Relaxed structures from a DFT study of Cd on Au's site at the top of the slip by 1/6[11-2] on (111) in Au (Fm-3m)

They can include metastable forms and reference structures, such as a clean host or a free molecule. Learned potentials proposed many of the starting structures, and made any amorphous part.

A guest at one site (Au107Cd), relaxed in r2SCAN with the slip held:
108
Lattice="8.7494 -5.0515 0 0 10.1029 0 0.802 0.4631 21.5242" pbc="T T T"
Au 5.836 -1.686 1.133
Au 8.75 -1.684 1.137
Au 1.458 0.842 1.137
Au 4.375 0.841 1.136
Au 7.291 0.842 1.137
Au 2.916 3.368 1.136
Au 5.83 3.366 1.134
Au 8.749 3.368 1.137
Au 1.458 5.897 1.133
Au 4.375 5.893 1.137
Au 7.291 5.893 1.137
Au 2.917 8.42 1.137
Au 8.751 -3.369 3.519
Au 4.382 -0.846 3.511
Au 7.296 -0.843 3.517
Au 2.915 1.683 3.515
Au 5.83 1.681 3.517
Au 8.749 1.687 3.518
Au 1.458 4.218 3.511
Au 4.37 4.208 3.517
Au 7.285 4.206 3.512
Au 2.917 6.74 3.517
Au 5.836 6.733 3.518
Au 1.457 9.263 3.519
Au 7.297 -2.528 5.903
Au 2.92 0 5.901
Au 5.839 -0.007 5.898
Au 8.752 0.004 5.901
Au 1.46 2.529 5.901
Au 4.371 2.523 5.901
Au 7.283 2.522 5.897
Au 5.825 5.047 5.897
Au 2.913 5.06 5.898
Au 8.747 5.05 5.908
Au 1.459 7.583 5.903
Au 4.38 7.577 5.901
Au 5.837 -1.683 8.294
Au 8.756 -1.685 8.299
Cd 1.451 0.838 8.31
Au 4.383 0.841 8.288
Au 7.294 0.838 8.292
Au 2.92 3.375 8.288
Au 5.831 3.367 8.29
Au 8.742 3.358 8.288
Au 1.461 5.897 8.294
Au 4.373 5.898 8.292
Au 7.279 5.892 8.288
Au 2.919 8.425 8.299
Au 6.634 -2.906 10.75
Au 3.708 2.141 10.742
Au 6.631 2.149 10.745
Au 5.177 4.668 10.745
Au 8.103 4.678 10.74
Au 0.801 7.198 10.75
Au 2.269 -0.388 10.765
Au 5.181 -0.381 10.751
Au 8.088 -0.374 10.752
Au 0.799 2.16 10.765
Au 2.261 4.677 10.751
Au 3.72 7.192 10.752
Au 5.174 -2.062 13.141
Au 0.803 0.464 13.144
Au 3.721 0.464 13.145
Au 6.635 0.467 13.14
Au 2.262 2.99 13.145
Au 5.177 2.989 13.133
Au 8.094 2.991 13.135
Au 0.801 5.512 13.141
Au 3.722 5.512 13.14
Au 6.637 5.514 13.135
Au 8.084 -2.058 13.152
Au 2.26 8.03 13.152
Au 8.092 -3.747 15.522
Au 3.718 -1.22 15.523
Au 6.631 -1.218 15.526
Au 2.26 1.305 15.522
Au 5.178 1.308 15.521
Au 8.093 1.306 15.521
Au 0.802 3.83 15.523
Au 3.722 3.831 15.521
Au 6.635 3.831 15.518
Au 2.261 6.352 15.526
Au 5.178 6.356 15.521
Au 0.801 8.881 15.522
Au 6.635 -2.904 17.902
Au 2.26 -0.379 17.901
Au 5.176 -0.378 17.902
Au 8.093 -0.378 17.901
Au 0.802 2.147 17.901
Au 3.718 2.147 17.9
Au 6.635 2.148 17.901
Au 2.26 4.671 17.902
Au 5.178 4.673 17.901
Au 8.093 4.673 17.9
Au 0.802 7.198 17.902
Au 3.719 7.198 17.901
Au 5.177 -2.062 20.281
Au 8.094 -2.064 20.28
Au 0.802 0.463 20.281
Au 3.718 0.463 20.281
Au 6.636 0.463 20.28
Au 2.26 2.988 20.281
Au 5.176 2.988 20.28
Au 8.093 2.989 20.281
Au 0.802 5.514 20.281
Au 3.719 5.515 20.28
Au 6.635 5.514 20.281
Au 2.26 8.042 20.28

A guest at one site (Au107Cd), relaxed in r2SCAN with the slip held:
108
Lattice="8.7494 -5.0515 0 0 10.1029 0 0.802 0.4631 21.5242" pbc="T T T"
Au 5.834 -1.681 1.136
Au 8.751 -1.686 1.135
Au 1.453 0.839 1.129
Au 4.375 0.843 1.133
Au 7.297 0.838 1.129
Au 2.917 3.367 1.133
Au 5.832 3.367 1.133
Au 8.748 3.366 1.136
Au 1.461 5.893 1.136
Au 4.375 5.9 1.129
Au 7.289 5.893 1.136
Au 2.916 8.422 1.135
Au 8.746 -3.371 3.518
Au 4.375 -0.839 3.519
Au 7.296 -0.843 3.518
Au 2.914 1.683 3.518
Au 5.836 1.682 3.516
Au 8.752 1.68 3.518
Au 1.461 4.208 3.519
Au 4.375 4.213 3.516
Au 7.288 4.208 3.518
Au 2.918 6.74 3.518
Au 5.831 6.74 3.518
Au 1.454 9.26 3.518
Au 7.291 -2.525 5.903
Au 2.915 -0.002 5.903
Au 5.833 -0.002 5.904
Au 8.749 0 5.904
Au 1.456 2.525 5.903
Cd 4.378 2.528 5.913
Au 7.294 2.525 5.904
Au 2.915 5.053 5.904
Au 5.834 5.054 5.904
Au 8.749 5.051 5.903
Au 1.458 7.577 5.903
Au 4.374 7.577 5.904
Au 5.832 -1.688 8.297
Au 8.746 -1.68 8.295
Au 1.46 0.843 8.296
Au 4.37 0.837 8.301
Au 7.287 0.844 8.298
Au 2.91 3.366 8.301
Au 5.843 3.374 8.301
Au 8.756 3.37 8.295
Au 1.454 5.894 8.297
Au 4.374 5.888 8.298
Au 7.297 5.898 8.295
Au 2.918 8.414 8.295
Au 8.093 4.672 10.75
Au 6.636 -2.906 10.751
Au 2.262 -0.379 10.75
Au 5.18 -0.383 10.758
Au 8.094 -0.378 10.751
Au 0.802 2.148 10.75
Au 3.718 2.146 10.754
Au 6.634 2.145 10.755
Au 2.258 4.678 10.758
Au 5.174 4.673 10.755
Au 0.801 7.2 10.751
Au 3.719 7.198 10.751
Au 5.177 -2.065 13.142
Au 8.093 -2.063 13.139
Au 0.802 0.463 13.138
Au 3.718 0.463 13.14
Au 6.636 0.462 13.142
Au 2.26 2.989 13.14
Au 5.177 2.989 13.14
Au 8.094 2.989 13.14
Au 0.8 5.516 13.142
Au 3.718 5.515 13.142
Au 6.636 5.514 13.14
Au 2.26 8.04 13.139
Au 8.094 -3.747 15.519
Au 3.719 -1.221 15.519
Au 6.635 -1.221 15.52
Au 2.26 1.305 15.519
Au 5.177 1.305 15.519
Au 8.093 1.305 15.52
Au 0.802 3.831 15.519
Au 3.719 3.83 15.519
Au 6.635 3.831 15.519
Au 2.26 6.357 15.52
Au 5.177 6.356 15.52
Au 0.802 8.883 15.519
Au 6.635 -2.904 17.898
Au 2.26 -0.379 17.899
Au 5.176 -0.378 17.898
Au 8.094 -0.379 17.899
Au 0.802 2.146 17.899
Au 3.718 2.147 17.899
Au 6.635 2.147 17.899
Au 2.261 4.672 17.898
Au 5.177 4.672 17.899
Au 8.093 4.672 17.898
Au 0.802 7.198 17.898
Au 3.719 7.199 17.899
Au 5.177 -2.06 20.276
Au 8.093 -2.063 20.279
Au 0.799 0.462 20.277
Au 3.718 0.463 20.278
Au 6.635 0.463 20.278
Au 2.26 2.988 20.278
Au 5.177 2.989 20.277
Au 8.094 2.989 20.278
Au 0.804 5.513 20.276
Au 3.719 5.515 20.278
Au 6.635 5.515 20.278
Au 2.26 8.04 20.279

A guest at one site (Au107Cd), relaxed in r2SCAN with the slip held:
108
Lattice="8.7494 -5.0515 0 0 10.1029 0 0.802 0.4631 21.5242" pbc="T T T"
Au 5.837 -1.685 1.136
Au 8.752 -1.685 1.136
Au 1.455 0.84 1.133
Au 4.378 0.84 1.133
Au 7.294 0.839 1.136
Au 2.916 3.371 1.133
Au 5.83 3.366 1.136
Au 8.745 3.367 1.136
Au 1.46 5.898 1.136
Au 4.373 5.898 1.136
Au 7.288 5.89 1.136
Au 2.916 8.422 1.136
Au 8.747 -3.368 3.521
Au 4.376 -0.844 3.522
Au 7.291 -0.842 3.521
Cd 2.917 1.684 3.523
Au 5.835 1.684 3.521
Au 8.749 1.684 3.521
Au 1.457 4.211 3.522
Au 4.376 4.211 3.521
Au 7.291 4.21 3.521
Au 2.916 6.735 3.521
Au 5.833 6.735 3.521
Au 1.457 9.259 3.521
Au 7.288 -2.523 5.907
Au 2.917 -0.004 5.91
Au 5.83 0.002 5.907
Au 8.745 0.001 5.907
Au 1.455 2.528 5.91
Au 4.378 2.528 5.91
Au 7.294 2.529 5.907
Au 2.916 5.048 5.907
Au 5.837 5.053 5.907
Au 8.752 5.053 5.907
Au 1.459 7.573 5.907
Au 4.373 7.572 5.907
Au 5.83 -1.683 8.297
Au 8.743 -1.681 8.304
Au 1.46 0.843 8.3
Au 4.374 0.842 8.3
Au 7.289 0.844 8.298
Au 2.917 3.367 8.3
Au 5.84 3.372 8.304
Au 8.752 3.368 8.297
Au 1.457 5.89 8.297
Au 4.376 5.891 8.298
Au 7.293 5.896 8.297
Au 2.915 8.412 8.304
Au 8.093 4.673 10.75
Au 6.636 -2.904 10.75
Au 2.26 -0.379 10.751
Au 5.176 -0.38 10.751
Au 8.092 -0.377 10.753
Au 0.802 2.147 10.751
Au 3.719 2.147 10.751
Au 6.635 2.146 10.752
Au 2.259 4.672 10.751
Au 5.176 4.673 10.752
Au 0.803 7.199 10.75
Au 3.72 7.196 10.753
Au 5.177 -2.063 13.139
Au 8.093 -2.062 13.138
Au 0.802 0.463 13.138
Au 3.718 0.464 13.138
Au 6.634 0.463 13.139
Au 2.261 2.989 13.138
Au 5.177 2.989 13.138
Au 8.093 2.989 13.138
Au 0.802 5.515 13.139
Au 3.718 5.514 13.139
Au 6.635 5.514 13.138
Au 2.26 8.04 13.138
Au 8.093 -3.747 15.517
Au 3.718 -1.22 15.517
Au 6.636 -1.221 15.518
Au 2.26 1.305 15.517
Au 5.177 1.305 15.518
Au 8.093 1.305 15.517
Au 0.803 3.83 15.517
Au 3.719 3.831 15.518
Au 6.634 3.83 15.517
Au 2.261 6.357 15.518
Au 5.177 6.357 15.517
Au 0.802 8.882 15.517
Au 6.635 -2.905 17.897
Au 2.26 -0.379 17.896
Au 5.177 -0.379 17.896
Au 8.096 -0.38 17.895
Au 0.802 2.146 17.896
Au 3.719 2.147 17.895
Au 6.635 2.147 17.896
Au 2.26 4.673 17.896
Au 5.177 4.673 17.896
Au 8.091 4.671 17.895
Au 0.802 7.198 17.897
Au 3.718 7.201 17.895
Au 5.178 -2.06 20.278
Au 8.095 -2.065 20.278
Au 0.796 0.46 20.271
Au 3.718 0.464 20.275
Au 6.641 0.46 20.271
Au 2.261 2.988 20.275
Au 5.176 2.988 20.275
Au 8.092 2.987 20.278
Au 0.805 5.514 20.278
Au 3.718 5.521 20.271
Au 6.633 5.514 20.278
Au 2.259 8.043 20.278

A guest at one site (Au107Cd), relaxed in r2SCAN with the slip held:
108
Lattice="8.7494 -5.0515 0 0 10.1029 0 0.802 0.4631 21.5242" pbc="T T T"
Au 5.833 -1.684 1.14
Au 8.748 -1.682 1.14
Cd 1.458 0.842 1.14
Au 4.377 0.842 1.14
Au 7.291 0.842 1.14
Au 2.917 3.369 1.14
Au 5.833 3.368 1.14
Au 8.748 3.366 1.14
Au 1.458 5.893 1.14
Au 4.375 5.893 1.14
Au 7.289 5.893 1.14
Au 2.918 8.417 1.14
Au 8.746 -3.366 3.528
Au 4.372 -0.84 3.525
Au 7.287 -0.841 3.525
Au 2.92 1.686 3.528
Au 5.836 1.687 3.525
Au 8.751 1.68 3.525
Au 1.458 4.206 3.525
Au 4.379 4.211 3.525
Au 7.294 4.211 3.525
Au 2.915 6.731 3.525
Au 5.83 6.738 3.525
Au 1.458 9.258 3.528
Au 7.286 -2.522 5.914
Au 2.916 0 5.91
Au 5.831 0.002 5.908
Au 8.748 -0.002 5.907
Au 1.458 2.525 5.91
Au 4.38 2.529 5.914
Au 7.294 2.526 5.907
Au 2.917 5.049 5.908
Au 5.834 5.053 5.907
Au 8.75 5.052 5.91
Au 1.458 7.571 5.914
Au 4.372 7.578 5.907
Au 5.83 -1.683 8.298
Au 8.749 -1.684 8.297
Au 1.458 0.842 8.298
Au 4.375 0.842 8.297
Au 7.291 0.842 8.296
Au 2.917 3.368 8.297
Au 5.836 3.369 8.299
Au 8.75 3.367 8.297
Au 1.458 5.891 8.298
Au 4.375 5.893 8.296
Au 7.291 5.894 8.297
Au 2.916 8.419 8.297
Au 6.635 -2.904 10.748
Au 2.26 -0.378 10.748
Au 5.176 -0.378 10.749
Au 8.093 -0.379 10.748
Au 0.802 2.147 10.748
Au 3.718 2.147 10.747
Au 6.635 2.147 10.749
Au 2.261 4.672 10.749
Au 5.177 4.673 10.749
Au 8.093 4.673 10.748
Au 0.802 7.198 10.748
Au 3.718 7.198 10.748
Au 5.177 -2.062 13.136
Au 8.094 -2.063 13.135
Au 0.802 0.463 13.136
Au 3.718 0.463 13.136
Au 6.635 0.463 13.135
Au 2.26 2.989 13.136
Au 5.176 2.988 13.135
Au 8.093 2.989 13.136
Au 0.803 5.515 13.136
Au 3.718 5.515 13.135
Au 6.635 5.514 13.136
Au 2.26 8.041 13.135
Au 8.093 -3.747 15.515
Au 3.719 -1.221 15.515
Au 6.637 -1.222 15.513
Au 2.26 1.305 15.514
Au 5.177 1.305 15.515
Au 8.093 1.305 15.515
Au 0.802 3.831 15.515
Au 3.718 3.831 15.515
Au 6.632 3.829 15.513
Au 2.26 6.359 15.513
Au 5.177 6.356 15.515
Au 0.801 8.882 15.515
Au 6.637 -2.907 17.896
Au 2.26 -0.378 17.893
Au 5.182 -0.382 17.89
Au 8.096 -0.379 17.896
Au 0.802 2.147 17.893
Au 3.718 2.146 17.893
Au 6.634 2.145 17.896
Au 2.26 4.679 17.89
Au 5.174 4.672 17.896
Au 8.088 4.669 17.89
Au 0.801 7.201 17.896
Au 3.719 7.201 17.896
Au 5.181 -2.064 20.278
Au 8.096 -2.064 20.279
Au 0.799 0.461 20.276
Au 3.721 0.461 20.275
Au 6.638 0.46 20.279
Au 2.26 2.992 20.275
Au 5.174 2.987 20.279
Au 8.089 2.988 20.279
Au 0.803 5.519 20.278
Au 3.717 5.519 20.279
Au 6.632 5.511 20.279
Au 2.26 8.043 20.279

A guest at one site (Au107Cd), relaxed in r2SCAN with the slip held:
108
Lattice="8.7494 -5.0515 0 0 10.1029 0 0.802 0.4631 21.5242" pbc="T T T"
Au 5.828 -1.683 1.143
Au 8.749 -1.687 1.143
Au 1.461 0.844 1.146
Au 4.378 0.845 1.143
Au 7.292 0.838 1.143
Au 2.921 3.369 1.143
Au 5.836 3.369 1.143
Au 8.749 3.364 1.146
Au 1.457 5.889 1.143
Au 4.372 5.896 1.143
Au 7.288 5.895 1.146
Au 2.914 8.421 1.143
Au 8.749 -3.368 3.529
Au 4.373 -0.84 3.526
Au 7.29 -0.844 3.525
Au 2.922 1.687 3.532
Au 5.835 1.684 3.525
Au 8.749 1.677 3.532
Au 1.459 4.207 3.526
Au 4.376 4.211 3.525
Au 7.292 4.21 3.528
Au 2.914 6.736 3.525
Au 5.827 6.739 3.532
Au 1.458 9.261 3.529
Au 7.291 -2.526 5.907
Au 2.917 0.001 5.907
Au 5.833 0 5.907
Au 8.749 -0.003 5.909
Au 1.459 2.526 5.907
Au 4.377 2.527 5.909
Au 7.291 2.525 5.907
Au 2.917 5.052 5.907
Au 5.832 5.052 5.907
Au 8.749 5.051 5.908
Au 1.458 7.577 5.907
Au 4.372 7.579 5.909
Au 5.832 -1.684 8.294
Au 8.749 -1.685 8.295
Au 1.459 0.842 8.294
Au 4.375 0.842 8.294
Au 7.291 0.842 8.295
Au 2.917 3.368 8.294
Au 5.834 3.368 8.295
Au 8.749 3.368 8.294
Au 1.458 5.893 8.294
Au 4.375 5.894 8.295
Au 7.291 5.893 8.294
Au 2.916 8.419 8.295
Au 6.636 -2.905 10.745
Au 2.26 -0.379 10.746
Au 5.177 -0.379 10.745
Au 8.094 -0.379 10.746
Au 0.802 2.147 10.746
Au 3.718 2.146 10.745
Au 6.635 2.147 10.746
Au 2.26 4.673 10.745
Au 5.176 4.672 10.746
Au 8.093 4.672 10.746
Au 0.802 7.199 10.745
Au 3.719 7.199 10.746
Au 5.179 -2.064 13.131
Au 8.093 -2.062 13.133
Au 0.802 0.463 13.132
Au 3.719 0.463 13.133
Au 6.635 0.463 13.133
Au 2.26 2.989 13.133
Au 5.174 2.987 13.131
Au 8.093 2.989 13.133
Au 0.802 5.517 13.131
Au 3.718 5.515 13.133
Au 6.635 5.514 13.133
Au 2.261 8.04 13.133
Au 8.094 -3.747 15.511
Au 3.724 -1.224 15.508
Au 6.638 -1.221 15.515
Au 2.26 1.305 15.512
Au 5.175 1.303 15.515
Au 8.092 1.307 15.514
Au 0.802 3.837 15.508
Au 3.716 3.83 15.515
Au 6.629 3.827 15.508
Au 2.261 6.359 15.515
Au 5.178 6.354 15.514
Au 0.802 8.883 15.511
Au 6.638 -2.906 17.897
Au 2.263 -0.381 17.893
Au 5.18 -0.382 17.897
Au 8.095 -0.374 17.896
Au 3.716 2.145 17.897
Au 6.631 2.146 17.897
Au 0.802 2.15 17.893
Au 2.259 4.677 17.897
Au 5.174 4.669 17.897
Au 8.09 4.671 17.894
Au 0.802 7.201 17.897
Au 3.723 7.197 17.896
Au 5.177 -2.063 20.282
Au 8.092 -2.061 20.282
Cd 0.802 0.463 20.282
Au 3.721 0.463 20.282
Au 6.635 0.463 20.282
Au 2.261 2.991 20.282
Au 5.177 2.989 20.282
Au 8.092 2.987 20.282
Au 0.802 5.515 20.282
Au 3.719 5.514 20.282
Au 6.633 5.515 20.282
Au 2.261 8.038 20.282
